Relaxed crystal structures

TiSn2Se4 (Pbam), relaxed in r2SCAN+rVV10:
{"group": "Pbam", "cell": {"a": 7.862, "b": 12.578, "c": 3.781}, "sites": [["Ti", "2a", 0, 0, 0], ["Sn", "4h", 0.1583, 0.353, 0.5], ["Se", "4g", 0.1091, 0.8062, 0], ["Se", "4h", 0.2103, 0.0551, 0.5]]}

Pb2ZrSe4 (Pbam), relaxed in r2SCAN+rVV10:
{"group": "Pbam", "cell": {"a": 7.613, "b": 12.857, "c": 4.007}, "sites": [["Zr", "2a", 0, 0, 0], ["Pb", "4h", 0.1235, 0.3338, 0.5], ["Se", "4g", 0.1096, 0.801, 0], ["Se", "4h", 0.2306, 0.0471, 0.5]]}

ZrSn2S4 (Pbam), relaxed in r2SCAN+rVV10:
{"group": "Pbam", "cell": {"a": 7.872, "b": 12.091, "c": 3.756}, "sites": [["Zr", "2a", 0, 0, 0], ["Sn", "4h", 0.1645, 0.3468, 0.5], ["S", "4g", 0.1185, 0.8015, 0], ["S", "4h", 0.2117, 0.0514, 0.5]]}

TiSn2S4 (Pbam), relaxed in r2SCAN+rVV10:
{"group": "Pbam", "cell": {"a": 8.942, "b": 10.675, "c": 3.629}, "sites": [["Ti", "2a", 0, 0, 0], ["Sn", "4h", 0.191, 0.3235, 0.5], ["S", "4g", 0.1098, 0.7903, 0], ["S", "4h", 0.1686, 0.0658, 0.5]]}

ZrSn2S4 (Pbam), relaxed in r2SCAN+rVV10:
{"group": "Pbam", "cell": {"a": 8.501, "b": 11.274, "c": 3.804}, "sites": [["Zr", "2a", 0, 0, 0], ["Sn", "4h", 0.1763, 0.2985, 0.5], ["S", "4g", 0.1103, 0.7884, 0], ["S", "4h", 0.1908, 0.0601, 0.5]]}
